Relaxed structures: amorphous Er0.5Ta0.5O1.71N0.19 on 4H-SiC

The learned potential PET-MAD made the insulator by melting and quenching. DFT then relaxed each cell, the stacks only partly.

A cell of the glass alone (Er17N6O59Ta17), relaxed in r2SCAN:
99
Lattice="11.2248 -0.2612 0.1432 -0.2612 10.7256 -0.3049 0.1432 -0.3049 11.5868" pbc="T T T"
Er 1.709 9.86 -0.13
O 4.28 6.642 0.149
Ta 1.918 2.971 0.218
Er 0.59 6.042 0.223
O 8.031 3.788 0.506
Er 6.548 8.258 0.706
Er 5.183 0.917 0.941
O 2.249 4.798 0.882
O 9.586 1.459 1.036
O 6.815 5.903 1.033
O 8.582 9.1 1.018
O 3.427 9.784 1.17
O 3.215 2.166 1.391
O 0.369 9.935 1.649
O 10.183 5.591 1.71
O 1.581 7.367 1.77
O 6.03 10.094 1.867
O 5.781 2.855 2.098
Ta 6.894 4.342 2.176
Er 3.424 6.255 2.217
Er 9.846 -0.222 2.573
O 5.124 7.768 2.58
Ta 4.444 9.647 2.831
Ta 0.874 8.664 2.991
O 4.519 0.796 3.223
N 8.406 3.948 3.307
O 3.546 4.398 3.251
Ta 3.618 2.521 3.398
Ta 9.805 5.255 3.455
O 6.082 5.282 3.719
O 2.472 9.238 3.803
O 8.627 6.746 3.942
O 10.457 9.139 3.941
O 0.034 7.157 3.959
N 2.051 2.099 4.434
O 11.141 4.273 4.418
Er 6.503 7.552 4.455
O 7.922 9.289 4.525
O 9.809 1.033 4.551
O 2.915 6.671 4.553
O 5.065 9.426 4.715
N 4.593 2.639 5.149
Er 7.224 3.409 5.219
Er 4.316 5.04 5.262
Ta 9.556 7.912 5.34
O 7.223 1.257 5.388
Er 1.091 5.924 5.567
Ta 8.741 0.136 5.822
Er 3.367 8.536 5.865
Er 10.845 2.658 5.961
Ta 2.932 2.074 6.096
O 5.039 7.044 6.117
O 8.976 3.757 6.286
O 3.32 0.232 6.396
O 2.633 4.263 6.352
O 10.448 6.672 6.406
N 7.802 7.128 6.442
O 9.583 9.414 6.455
Er 5.564 0.463 6.572
O 6.114 4.717 6.561
O 9.821 1.182 7.208
O 0.163 4.604 7.211
O 1.858 7.42 7.206
Ta 6.427 6.376 7.421
O 1.466 2.138 7.473
O 7.555 0.076 7.618
O 4.681 9.487 7.571
Er 9.485 5.279 7.808
O 4.813 2.107 7.913
Er 1.88 4.135 8.36
O 4.009 4.767 8.808
O 7.497 5.437 8.756
Ta 8.979 0.519 8.877
O 5.359 7.218 9.033
Ta 1.108 7.653 8.961
O 10.563 6.784 9.087
O 0.78 9.496 9.105
Er 1.485 0.854 9.267
Ta 4.456 9.304 9.418
O 8.987 9.659 9.402
Ta 4.764 2.904 9.586
O 10.631 1.405 9.754
O 1.846 5.851 9.791
N 3.023 8.052 9.87
Ta 3.934 6.304 9.983
O 8.179 1.657 10.113
N 2.812 2.741 10.063
O 9.39 4.286 10.093
O 3.484 -0.096 10.169
O 5.97 4.237 10.395
O 5.474 1.647 10.679
Ta 7.7 4.988 10.723
Er 9.663 8.185 10.718
O 7.997 6.88 10.793
O 5.729 9.434 10.807
O 0.498 7.829 11.063
Ta 9.668 2.375 11.264
O 1.303 0.904 11.477
O 0.231 3.463 11.479

A cell of the glass alone (Er17N6O59Ta17), relaxed in r2SCAN:
99
Lattice="11.1002 -0.0844 0.5025 -0.0844 10.8338 -0.1064 0.5025 -0.1064 11.0388" pbc="T T T"
O 3.086 4.454 0.14
N 0.343 6.725 0.214
Ta 1.953 7.571 0.194
O 1.168 9.371 0.453
N 5.565 7.911 0.574
O 9.777 8.964 0.554
Er 2.828 10.763 0.556
Er 5.985 2 0.657
O 9.365 4.511 0.714
O 10.958 0.727 1.18
Er 7.863 8.2 1.232
O 7.8 2.579 1.523
Ta 2.529 3.116 1.538
O 3.197 6.941 1.458
O 0.666 3.54 1.68
Ta 7.57 4.589 1.831
O 4.531 3.229 1.885
O 5.618 5.746 2.001
Ta 10.592 9.847 1.98
O 8.432 10.422 2.191
Er 9.649 2.107 2.431
Er 10.67 5.427 2.403
Ta 4.747 7.871 2.39
O 8.309 6.301 2.487
N 3.877 9.572 2.479
O 5.86 0.795 2.656
N 2.602 1.296 2.665
O 1.006 9.58 2.916
O 6.559 8.583 3.084
O 6.5 3.862 3.319
O 2.846 4.374 3.32
O 9.805 8.477 3.285
O 9.18 3.999 3.354
Ta 4.732 4.707 3.37
O 0.752 6.613 3.439
Ta 7.192 10.666 3.576
Ta 4.21 0.318 3.663
O 10.536 0.509 3.661
O 4.251 6.616 3.868
Ta 1.252 0.558 3.958
O 8.146 1.445 4.284
Ta 0.2 8.229 4.256
Er 7.988 7.488 4.581
O 5.48 10.452 4.741
O 4.498 1.997 4.929
O 2.756 -0.065 5.033
Er 7.739 3.533 5.008
O 0.571 1.889 5.079
Er 2.313 5.873 5.15
O 7.971 9.857 5.175
O 5.128 4.617 5.374
O 1.593 7.994 5.525
O 7.842 5.55 5.671
Er 9.607 0.703 5.84
O 0.494 4.974 5.81
O 9.834 7.442 5.772
O 11.173 10.041 5.764
O 6.411 7.648 6.07
O 2.816 3.809 6.324
Ta 4.502 2.983 6.45
O 9.309 2.995 6.517
Er 5.966 9.551 6.599
Er 0.806 3.141 6.832
O 6.54 2.934 6.871
Er 9.699 5.528 6.856
O 3.719 6.505 6.904
Er 1.645 9.964 6.852
Er 6.038 5.839 7.096
O 3.887 9.389 7.29
O 8.569 0.793 7.748
O 0.899 0.969 7.886
O 3.994 2.032 8.038
Ta 8.051 2.702 8.207
Ta 3.541 7.749 8.25
O 7.914 4.76 8.335
O 1.694 8.322 8.409
O 9.92 9.163 8.623
O 6.749 9.863 8.555
O 4.818 4.451 8.771
O 10.401 5.788 8.849
O 5.524 7.44 8.849
O 1.639 3.502 8.956
O 9.746 3.149 9.21
Ta 8.648 10.348 9.191
Ta 3.399 3.265 9.478
O 7.03 2.042 9.574
O 3.241 6.51 9.761
Er 10.88 7.6 9.895
Ta 9.03 4.971 10.091
Er 11.422 1.697 10.242
O 3.84 8.973 10.156
Ta 5.852 9.113 10.181
O 9.539 0.738 10.359
O 8.876 6.803 10.571
Er 5.303 5.734 10.726
O 7.763 9.516 10.704
N 3.073 1.893 10.895
O 5.497 -0.023 11.084
N 7.32 4.54 11.053

A cell of the glass alone (Er17N6O59Ta17), relaxed in r2SCAN:
99
Lattice="10.8596 -0.003 -0.4804 -0.003 11.3699 -0.0753 -0.4804 -0.0753 11.2144" pbc="T T T"
O 10.071 9.37 -0.318
Er 4.215 5.783 -0.19
O 1.171 11.038 0.321
O 2.864 2.025 0.398
O 8.209 1.155 0.526
O 8.385 7.164 0.738
O 6.208 10.422 0.723
Er 10.536 1.026 0.887
Ta 3.053 0.11 1.057
Er 1.109 8.712 1.105
O 0.154 3.11 1.196
O 2.814 7.18 1.177
O 2.775 4.592 1.259
O 5.522 6.429 1.447
Ta 6.785 0.71 1.672
O 4.649 0.692 1.942
O 2.843 9.8 1.985
Ta 7.308 6.755 2.143
O 6.458 2.459 2.25
Er 9.978 3.913 2.476
N 7.812 4.844 2.465
Er 4.311 8.158 2.545
O 2.007 0.971 2.604
Er 3.055 2.835 2.584
Ta 2.133 5.859 2.599
O 0.583 7.008 2.559
O 6.356 8.481 2.765
O 9.825 1.806 2.948
O -0.029 10.687 2.852
O 7.774 -0.004 3.109
Ta 6.587 3.89 3.594
N 1.434 4.285 3.61
O 4.636 3.727 3.726
O 3.551 6.407 3.662
Ta 9.843 0.08 3.841
O 8.262 7.281 3.801
Er 10.422 7.467 4.054
Er 2.136 10.721 4.077
O 9.459 9.549 4.241
O 10.078 5.151 4.354
O 3.645 9.081 4.439
Er 7.259 9.483 4.391
O 6.328 5.391 4.785
O 7.465 2.716 4.856
O 1.13 8.992 5.121
O 6.078 11.327 5.397
O 0.486 0.273 5.495
O 3.274 0.653 5.534
Er 4.24 5.057 5.51
O 1.667 6.404 5.491
Ta 0.94 4.671 5.59
O 8.791 0.036 5.709
Er 7.9 6.622 5.954
Ta 2.794 8.239 5.997
Ta 7.467 1.317 6.105
O 2.527 3.654 6.103
O 9.816 7.6 6.126
O 6.704 8.407 6.102
Er 10.438 9.618 6.316
O 0 3.006 6.474
O 4.135 6.989 6.544
Ta 4.627 0.027 6.81
Er 1.803 1.731 6.906
O 8.148 4.718 7.143
N 3.462 9.767 7.061
O 5.356 4.296 7.185
Ta 9.713 3.759 7.411
O 6.24 1.384 7.521
O 8.668 2.058 7.457
O 0.234 5.264 7.564
N 1.546 8.082 7.658
Er 5.494 8.169 7.914
O 3.738 1.274 7.985
O 7.208 6.77 8.16
O 9.251 9.493 8.238
O 5.58 10.468 8.213
Ta 6.378 5.01 8.506
O 0.826 10.802 8.464
Ta 0.638 6.763 8.913
Ta 2.254 9.432 8.926
O 1.794 2.325 9.087
O 10.063 3.612 9.166
O 9.882 6.599 9.248
O 5.099 6.062 9.405
Er 7.459 1.69 9.507
Ta 10.325 10.385 9.467
O 3.946 8.744 9.647
O 7.057 3.732 9.66
O 9.458 0.639 9.862
Ta 3.509 1.83 9.882
O 1.751 5.625 9.903
Er 8.269 7.854 9.947
O 6.453 8.903 9.866
N 1.022 8.556 10.117
Ta 5.159 10.296 10.129
O 5.423 0.993 10.217
O 3.969 3.558 10.328
N 3.191 11.061 10.339
Er 1.025 3.593 10.759

A cell of the glass alone (Er17N6O59Ta17), relaxed in r2SCAN:
99
Lattice="11.2392 0.0648 -0.0575 0.0648 11.3254 0.1109 -0.0575 0.1109 11.1536" pbc="T T T"
O 3.092 7.968 0.092
N 10.276 4.413 0.311
O 5.726 8.438 0.403
O 4.024 10.661 0.392
O 0.601 1.946 0.48
Ta 6.097 3.968 0.524
O 4.588 5.155 0.483
O 1.502 10.456 0.684
O 7.262 2.217 0.821
O 6.978 10.731 0.897
Er 2.676 1.142 1.003
Ta 9.944 6.106 1.374
O 10.014 10.06 1.402
O 4.477 2.56 1.457
Ta 5.369 9.941 1.483
Ta 11.091 3.304 1.663
Er 8.695 0.414 1.873
O 0.111 7.049 2.203
O 8.245 6.389 2.319
Er 0.513 9.196 2.272
Er 3.65 4.602 2.383
O 1.596 3.584 2.473
N 6.259 4.064 2.502
O 5.053 0.294 2.64
O 10.244 1.995 2.829
O 10.438 4.739 2.89
O 2.236 0.624 3.098
Ta 5.588 2.084 3.113
O 4.915 9.105 3.188
O 5.297 6.404 3.274
Ta 7.031 5.571 3.447
O 7.388 1.693 3.459
O 2.697 6.207 3.475
O 2.412 8.938 3.708
O 4.066 3.178 3.918
Ta 3.929 7.601 3.997
O 8.987 10.972 3.966
O 11.017 9.407 4.215
Er 1.075 1.935 4.343
Er 0.671 5.553 4.288
O 7.851 4.164 4.581
Er 3.783 11.053 4.605
Er 8.979 2.182 4.934
O 5.18 1.45 5.045
O 10.026 6.346 5.301
O 7.198 6.368 5.304
O 2.057 4.007 5.351
Ta 1.293 8.866 5.401
O 11.041 0.6 5.463
Ta 9.732 10.443 5.543
O 10.849 3.461 5.562
O 2.598 1.312 5.755
N 1.465 7.094 5.847
N 4.326 7.653 5.834
Ta 3.822 2.885 5.861
O 8.715 8.827 6.031
N 5.053 4.46 6.159
O 8.518 0.36 6.317
Ta 6.923 4.498 6.314
N 2.644 9.934 6.27
Ta 8.805 7.003 6.432
O 5.276 10.334 6.541
O 7.471 2.737 6.607
Er 6.423 0.75 6.85
O 0.05 9.453 6.891
Er 3.239 5.839 6.999
Ta 0.661 3.765 7.218
Ta 4.109 9.014 7.277
O 2.811 3.563 7.508
Er 1.302 11.35 7.521
O 4.718 2.049 7.562
O 7.729 5.593 7.657
O 1.266 5.472 7.89
O 0.877 2.084 7.975
O 9.847 6.913 8.018
Er 0.653 7.51 8.108
O 10.524 4.059 8.407
O 3.018 7.582 8.363
O 5.399 8.508 8.73
O 2.975 10.304 8.853
O 6.665 0.464 9.021
Ta 4.071 3.209 9.005
O 4.238 5.118 8.968
O 8.573 9.342 9.327
O 0.044 11.376 9.269
O 8.504 2.999 9.359
Er 9.071 5.346 9.519
Er 10.712 2.127 9.652
O 0.714 8.714 9.931
Er 6.732 9.721 9.896
O 5.759 2.944 9.993
Er 4.506 7.002 10.132
Ta 7.497 1.743 10.178
O 2.956 2.441 10.199
Er 10.168 10.047 10.379
Ta 2.31 9.583 10.485
O 9.081 0.818 10.727
O 7.215 5.202 10.861
O 9.575 7.049 10.924

A cell of the glass alone (Er17N6O59Ta17), relaxed in r2SCAN:
99
Lattice="11.7332 -0.0073 -0.0594 -0.0073 10.9475 0.3001 -0.0594 0.3001 11.0072" pbc="T T T"
Er 5.134 3.095 0.208
O 11.18 1.071 0.456
O 2.997 7.1 0.499
O 5.262 6.025 0.687
O 11.091 9.151 0.79
O 0.535 3.39 0.957
Ta 10.767 7.235 1.13
O 7.791 1.986 1.236
Er 1.962 5.115 1.307
O 4.859 1.496 1.717
N 6.322 8.4 1.72
O 1.986 0.615 1.96
O 7.801 5.989 2.036
Ta 4.405 7.267 1.991
O 2.987 3.398 2.226
O 10.5 5.84 2.395
O 9.365 8.2 2.498
O 3.651 8.916 2.537
Er 0.165 1.893 2.667
O 0.561 7.597 2.668
Ta 3.363 1.606 2.771
O 3.43 5.939 2.862
Ta 8.312 1.695 2.981
Ta 7.479 7.624 2.993
O 8.863 10.826 2.955
N 9.851 2.667 3.209
Er 1.661 9.506 3.17
O 0.888 4.871 3.336
Er 8.89 4.718 3.458
O 11.537 10.612 3.501
O 7.125 3.247 3.57
O 5.476 7.301 3.848
Ta 9.983 9.596 3.911
Ta 11.697 6.328 4.086
O 3.565 0.174 4.184
O 1.757 2.189 4.246
O 4.349 2.754 4.364
Er 2.607 4.293 4.472
O 7.529 6.139 4.56
N 8.028 8.801 4.614
Er 4.514 9.219 4.7
O 7.46 1.099 4.87
O 11.041 8.176 4.881
O 10.186 5.631 4.988
O 2.443 8.549 5.027
Ta 6.066 2.652 5.118
O 1.305 6.103 5.549
Ta 5.752 6.153 5.519
O 3.866 5.67 5.57
O 9.838 10.441 5.664
Ta 7.783 10.116 5.938
Er 2.945 1.374 5.979
N 6.18 4.295 6.006
O 5.932 9.923 6.2
Er 8.925 6.964 6.439
O 4.5 7.814 6.432
O 5.229 1.543 6.485
Ta 2.662 7.164 6.484
O 2.553 3.365 6.895
O 1.244 0.228 6.966
O 6.741 6.795 6.952
Er 11.426 9.295 7.005
O 8.205 9.067 7.402
O 10.663 7.38 7.643
O 1.588 8.299 7.602
O 8.752 5.482 8.059
O 3.474 0.877 8.212
O 7.156 2.431 8.186
Er 6.809 4.658 8.173
N 2.91 6.037 8.236
Er 5.905 8.575 8.176
Ta 5.456 1.506 8.465
Ta 2.61 4.174 8.667
Ta 1.671 0.686 8.768
O 4.551 3.256 8.889
O 11.442 1.318 9.039
O 5.872 10.609 8.996
O 0.632 4.467 9.108
Er 10.542 5.886 9.148
O 11.331 9.717 9.141
O 5.735 6.308 9.154
O 3.874 8.322 9.32
O 1.879 2.395 9.682
Er 1.66 8.373 9.81
O 10.027 3.693 9.973
Ta 4.049 6.49 9.963
O 7.062 8.47 10.009
Er 8.172 2.492 10.215
Ta 0 2.968 10.318
O 6.012 1.544 10.355
O 6.968 4.305 10.406
O 1.827 10.395 10.411
N 3.256 4.751 10.533
O 8.803 11.117 10.494
Ta 10.644 10.829 10.562
O 9.476 6.925 10.848
Er 7.257 6.56 10.921
O 0.332 6.878 10.975
Er 6.755 10.244 11.004

A cell of the glass alone (Er17N6O59Ta17), relaxed in r2SCAN:
99
Lattice="10.5846 0.1071 -0.0658 0.1071 11.2172 -0.0526 -0.0658 -0.0526 11.4098" pbc="T T T"
N 5.379 7.466 -0.003
O 2.221 9.466 0.307
O 0.074 0.643 0.676
O 7.304 10.083 0.916
O 8.16 6.315 0.99
O 3.133 3.869 1.141
O 9.421 4.013 1.141
O 9.791 9.533 1.063
Ta 8.965 0.112 1.31
O 6.078 2.792 1.272
Er 1.263 7.764 1.27
Ta 8.317 8.236 1.322
Ta 4.245 2.191 1.44
O 4.73 0.345 1.467
Er 0.549 2.554 1.747
Ta 4.986 7.348 1.84
O 3.105 6.812 1.94
O 2.453 1.512 2.11
Ta 9.554 5.477 2.325
Er 2.86 10.581 2.385
O 4.475 9.081 2.512
O 9.339 1.62 2.565
O 9.783 7.479 2.565
O 6.868 8.175 2.557
O 0.805 4.865 2.694
O 5.303 5.637 2.716
O 1.443 9.099 2.816
Er 6.132 10.482 2.866
Er 3.111 4.912 3.05
O 8.331 10.745 3.081
O 4.43 3.007 3.19
Er 6.558 3.852 3.228
O 8.493 4.863 3.662
O 6.839 1.643 3.947
O 4.405 11.141 4.274
Ta 8.655 1.069 4.384
Er 0.446 8.843 4.565
O 1.958 10.726 4.692
N 10.288 2.116 4.979
O 2.875 4.095 5.088
Er 4.401 2.225 5.218
N 9.764 10.74 5.202
O 5.902 3.946 5.38
O 0.356 6.875 5.613
O 2.636 8.385 5.55
Ta 3.677 10.006 5.714
Ta 0.873 0.782 5.867
O 7.312 6.918 6.081
O 5.212 8.931 6.077
O 7.971 1.516 6.311
O 2.422 1.857 6.389
O 7.427 10.241 6.509
O 5.124 0.697 6.738
Er 9.283 6.223 6.85
Ta 2.397 4.138 6.92
O 0.535 9.143 6.861
O 0.491 4.299 6.978
O 8.053 4.422 7.009
Ta 1.662 7.351 6.999
Ta 6.841 8.415 6.984
Ta 9.592 10.305 7.087
Er 9.541 2.868 7.156
O 4.352 3.257 7.28
Ta 6.168 4.166 7.256
N 2.929 5.926 7.322
O 3.06 10.628 7.315
N 0.018 0.609 7.596
Ta 6.791 0.674 7.639
O 8.742 8.47 7.679
O 6.636 2.573 8.285
O 0.303 6.844 8.277
Er 3.589 1.29 8.42
O 5.662 5.523 8.475
O 2.408 8.259 8.603
O 8.456 11.129 8.621
O 6.131 8.134 8.707
O 2.365 3.201 8.782
O 8.73 6.162 9.088
Er 4.092 7.063 9.206
O 5.78 0.386 9.329
O 9.546 2.749 9.266
Ta 9.837 7.753 9.695
O 0.182 9.445 9.666
O 1.961 0.41 9.767
Er 10.148 0.816 9.821
O 4.1 9.523 9.907
Ta 2.236 9.779 9.893
O 3.025 5.554 10.329
Er 6.925 6.222 10.303
Er 9.567 4.518 10.446
Er 6.166 9.643 10.424
O 7.41 4.213 10.537
Er 6.6 2.323 10.612
Ta 2.662 3.795 10.594
O 4.139 2.404 10.727
O 8.081 8.244 10.674
O 0.918 3.376 11.138
N 10.527 6.77 11.075
O 8.147 0.932 11.222

A periodic stack with two interfaces, and hydrogen caps where the channel is cut (C120Er16H24N8O64Si120Ta16), relaxed in r2SCAN:
368
Lattice="9.2284 5.328 0 -9.2284 5.328 0 0 0 44.3993" pbc="T T T"
Si -3.11 5.31 0.005
Si -0.012 5.3 0.032
Si -4.644 7.943 0.038
Si -1.582 7.957 0.021
Si 4.627 7.955 0.034
C -0.005 1.744 0.586
C -1.558 4.413 0.591
C 1.548 4.439 0.598
C 4.601 4.408 0.593
C -6.194 7.071 0.588
C -3.101 7.084 0.647
C -0.028 7.083 0.632
C 3.063 7.084 0.613
C 6.152 7.065 0.628
C -1.541 9.749 0.561
C 1.553 9.726 0.574
C -4.608 4.402 0.652
Si 0 1.768 2.485
Si 3.062 1.769 2.498
Si -4.612 4.431 2.524
Si -1.545 4.432 2.498
Si 1.544 4.439 2.5
Si 4.612 4.435 2.499
Si 7.689 4.441 2.485
Si -3.08 7.102 2.527
Si -0.004 7.102 2.521
Si 3.072 7.098 2.51
Si 6.157 7.095 2.505
Si 1.543 9.761 2.493
C -1.538 0.888 3.142
C 1.538 0.888 3.142
C -6.152 3.552 3.142
C -3.076 3.552 3.142
C 0 3.552 3.142
C 3.076 3.552 3.142
C 6.152 3.552 3.142
C -4.614 6.216 3.142
C -1.538 6.216 3.142
C 1.538 6.216 3.142
C 4.614 6.216 3.142
C 0 8.88 3.142
Si -1.538 0.888 5.036
Si 1.538 0.888 5.036
Si -6.152 3.552 5.036
Si -3.076 3.552 5.036
Si 0 3.552 5.036
Si 3.076 3.552 5.036
Si 6.152 3.552 5.036
Si -4.614 6.216 5.036
Si -1.538 6.216 5.036
Si 1.538 6.216 5.036
Si 4.614 6.216 5.036
Si 0 8.88 5.036
C -3.076 1.776 5.666
C 0 1.776 5.666
C 3.076 1.776 5.666
C -7.69 4.44 5.666
C -4.614 4.44 5.666
C -1.538 4.44 5.666
C 1.538 4.44 5.666
C 4.614 4.44 5.666
C 7.69 4.44 5.666
C -3.076 7.104 5.666
C 0 7.104 5.666
C 3.076 7.104 5.666
Si -3.076 1.776 7.554
Si 0 1.776 7.554
Si 3.076 1.776 7.554
Si -7.69 4.44 7.554
Si -4.614 4.44 7.554
Si -1.538 4.44 7.554
Si 1.538 4.44 7.554
Si 4.614 4.44 7.554
Si 7.69 4.44 7.554
Si -3.076 7.104 7.554
Si 0 7.104 7.554
Si 3.076 7.104 7.554
C 0 0 8.178
C -4.614 2.664 8.178
C -1.538 2.664 8.178
C 1.538 2.664 8.178
C 4.614 2.664 8.178
C -6.152 5.328 8.178
C -3.076 5.328 8.178
C 0 5.328 8.178
C 3.076 5.328 8.178
C 6.152 5.328 8.178
C -1.538 7.992 8.178
C 1.538 7.992 8.178
Si 0 0 10.071
Si -4.614 2.664 10.071
Si -1.538 2.664 10.071
Si 1.538 2.664 10.071
Si 4.614 2.664 10.071
Si -6.152 5.328 10.071
Si -3.076 5.328 10.071
Si 0 5.328 10.071
Si 3.076 5.328 10.071
Si 6.152 5.328 10.071
Si -1.538 7.992 10.071
Si 1.538 7.992 10.071
C -3.076 1.776 10.702
C 0 1.776 10.702
C 3.076 1.776 10.702
C -7.69 4.44 10.702
C -4.614 4.44 10.702
C -1.538 4.44 10.702
C 1.538 4.44 10.702
C 4.614 4.44 10.702
C 7.69 4.44 10.702
C -3.076 7.104 10.702
C 0 7.104 10.702
C 3.076 7.104 10.702
H -3.076 1.776 11.772
H 0 1.776 11.772
H 3.076 1.776 11.772
H -7.69 4.44 11.772
H -4.614 4.44 11.772
H -1.538 4.44 11.772
H 1.538 4.44 11.772
H 4.614 4.44 11.772
H 7.69 4.44 11.772
H -3.076 7.104 11.772
H 0 7.104 11.772
H 3.076 7.104 11.772
H -3.076 1.776 15.632
H 0 1.776 15.632
H 3.076 1.776 15.632
H -7.69 4.44 15.632
H -4.614 4.44 15.632
H -1.538 4.44 15.632
H 1.538 4.44 15.632
H 4.614 4.44 15.632
H 7.69 4.44 15.632
H -3.076 7.104 15.632
H 0 7.104 15.632
H 3.076 7.104 15.632
C -3.076 1.776 16.702
C 0 1.776 16.702
C 3.076 1.776 16.702
C -7.69 4.44 16.702
C -4.614 4.44 16.702
C -1.538 4.44 16.702
C 1.538 4.44 16.702
C 4.614 4.44 16.702
C 7.69 4.44 16.702
C -3.076 7.104 16.702
C 0 7.104 16.702
C 3.076 7.104 16.702
Si 0 0 17.333
Si -4.614 2.664 17.333
Si -1.538 2.664 17.333
Si 1.538 2.664 17.333
Si 4.614 2.664 17.333
Si -6.152 5.328 17.333
Si -3.076 5.328 17.333
Si 0 5.328 17.333
Si 3.076 5.328 17.333
Si 6.152 5.328 17.333
Si -1.538 7.992 17.333
Si 1.538 7.992 17.333
C 0 0 19.227
C -4.614 2.664 19.227
C -1.538 2.664 19.227
C 1.538 2.664 19.227
C 4.614 2.664 19.227
C -6.152 5.328 19.227
C -3.076 5.328 19.227
C 0 5.328 19.227
C 3.076 5.328 19.227
C 6.152 5.328 19.227
C -1.538 7.992 19.227
C 1.538 7.992 19.227
Si -3.076 1.776 19.85
Si 0 1.776 19.85
Si 3.076 1.776 19.85
Si -7.69 4.44 19.85
Si -4.614 4.44 19.85
Si -1.538 4.44 19.85
Si 1.538 4.44 19.85
Si 4.614 4.44 19.85
Si 7.69 4.44 19.85
Si -3.076 7.104 19.85
Si 0 7.104 19.85
Si 3.076 7.104 19.85
C -3.076 1.776 21.738
C 0 1.776 21.738
C 3.076 1.776 21.738
C -7.69 4.44 21.738
C -4.614 4.44 21.738
C -1.538 4.44 21.738
C 1.538 4.44 21.738
C 4.614 4.44 21.738
C 7.69 4.44 21.738
C -3.076 7.104 21.738
C 0 7.104 21.738
C 3.076 7.104 21.738
Si -1.538 0.888 22.369
Si 1.538 0.888 22.369
Si -6.152 3.552 22.369
Si -3.076 3.552 22.369
Si 0 3.552 22.369
Si 3.076 3.552 22.369
Si 6.152 3.552 22.369
Si -4.614 6.216 22.369
Si -1.538 6.216 22.369
Si 1.538 6.216 22.369
Si 4.614 6.216 22.369
Si 0 8.88 22.369
C -1.538 0.888 24.262
C 1.538 0.888 24.262
C -6.152 3.552 24.262
C -3.076 3.552 24.262
C 0 3.552 24.262
C 3.076 3.552 24.262
C 6.152 3.552 24.262
C -4.614 6.216 24.262
C -1.538 6.216 24.262
C 1.538 6.216 24.262
C 4.614 6.216 24.262
C 0 8.88 24.262
Si -3.076 1.776 24.896
Si 0.004 1.777 24.888
Si -7.689 4.444 24.908
Si -1.537 4.445 24.906
Si 1.542 4.443 24.906
Si 4.615 4.445 24.889
Si 7.691 4.444 24.885
Si -4.619 4.455 24.923
Si -6.152 7.101 24.906
Si -3.078 7.101 24.892
Si 0.008 7.104 24.887
Si 3.081 7.107 24.903
C -3.066 1.789 26.792
C 0.011 1.794 26.769
C 3.081 1.798 26.794
C -7.698 4.457 26.795
C -1.526 4.46 26.808
C 1.559 4.462 26.836
C 4.626 4.465 26.782
C 7.69 4.461 26.795
C -3.07 7.124 26.787
C 0.027 7.117 26.764
C 3.1 7.13 26.808
C -4.621 4.498 26.853
Si -1.51 7.998 27.328
Si 0.003 0.026 27.389
Si -4.583 2.712 27.412
Si -1.518 2.672 27.425
Si 1.546 2.665 27.396
Si 4.614 2.694 27.433
Si 6.154 5.344 27.397
Si -3.052 5.364 27.43
Si 0.015 5.362 27.448
Si 3.11 5.359 27.403
Si 1.548 8.014 27.449
Si -6.213 5.38 27.535
O -0.075 0.081 29.049
O -1.534 2.641 29.033
O 4.606 2.766 29.042
O -1.448 7.947 28.978
O 1.49 2.622 29.065
O -4.508 2.805 29.055
O 3.217 5.336 29.113
O 6.13 5.285 29.104
O 1.627 8.011 29.064
N -0.032 5.435 29.181
O -2.935 5.458 29.151
N -6.394 5.465 29.266
Ta -1.372 6.319 30.232
Er 3.087 8.823 30.341
Ta 1.145 1.057 30.442
Er 1.492 4.344 30.444
Er -2.805 3.318 30.523
Ta 4.689 5.355 30.458
Er -1.342 9.485 30.526
Er -4.727 6.591 30.568
O -2.76 7.453 31.206
O 4.5 6.99 31.32
N 0.42 2.699 31.548
O 3.821 4.003 31.461
O -4.426 4.483 31.53
O -1.624 4.986 31.547
O -0.204 7.57 31.494
O 0.243 10.48 31.536
O 6.185 4.873 31.695
O -6.639 6.372 31.654
O 1.873 5.85 32.047
O -2.382 2.446 32.675
O 2.49 8.64 32.689
Ta 1.157 7.305 32.782
Ta 5.347 3.559 32.995
O -4.593 7.115 32.974
Ta -0.571 2.772 33.171
Er -4.461 2.907 33.322
Er -2.648 5.967 33.386
Er -6.212 5.722 33.662
O -2.237 8.3 33.702
N -0.769 4.46 34.064
O -4.33 4.864 34.358
O 0.357 1.767 34.51
O 4.86 4.346 34.544
O 0.752 6.89 34.572
O 4.129 7.005 34.863
O 2.991 1.852 35.169
O -1.919 6.448 35.434
Ta -0.221 5.519 35.555
Er -2.196 8.688 35.92
O -6.616 4.612 36.103
Ta 1.389 2.347 36.151
O 6.632 5.504 36.246
N 1.218 4.213 36.274
Ta 4.838 6.064 36.307
Er -4.825 6.081 36.625
O -0.183 8.949 36.567
O -3.739 7.966 37.315
Ta 1.499 9.017 37.281
O 0.147 1.642 37.472
O 3.859 4.88 37.496
O -0.506 5.62 37.543
O 5.32 7.361 37.478
O -3.228 5.08 37.557
O 1.993 7.267 37.605
O 2.667 1.84 37.679
Er 1.671 5.261 38.321
Er -2.001 1.425 38.371
Ta 5.098 3.844 38.838
O -7.685 4.737 38.87
Ta -1.937 5.178 38.89
N 6.699 4.639 39.09
Ta 1.508 1.459 39.261
O -1.546 3.441 39.278
O 1.506 3.409 39.779
O 3.864 5.097 40.082
O -0.223 1.279 40.161
O -3.389 5.528 40.187
N -0.462 5.849 40.225
O -4.321 7.957 40.332
O 6.053 6.829 40.448
N -6.378 6.353 40.547
O 3.225 7.884 40.551
O -0.093 8.711 40.693
Er 7.659 5.191 41.244
Er 1.893 9.548 41.228
Er -0.349 3.541 41.288
Ta 4.414 6.694 41.295
Er 3.08 3.551 41.424
Ta -4.539 6.243 41.478
Ta -0.231 7.099 41.655
O -1.517 2.591 42.73
O 1.42 2.878 42.692
O -5.94 5.187 42.73
O 6.057 5.298 42.699
O 3.226 5.388 42.677
O -1.639 7.814 42.741
O 1.378 7.814 42.716
O 0.131 10.517 42.69
O -0.03 5.365 42.778
O -3.296 5.463 42.782
O -4.733 7.792 42.774
O 4.636 7.847 42.814
Si -1.555 2.617 44.345
Si 1.491 2.669 44.331
Si 3.092 5.332 44.349
Si 6.129 5.304 44.334
Si 0.028 10.623 44.316
Si -6.117 5.274 44.385
Si 1.514 7.935 44.394
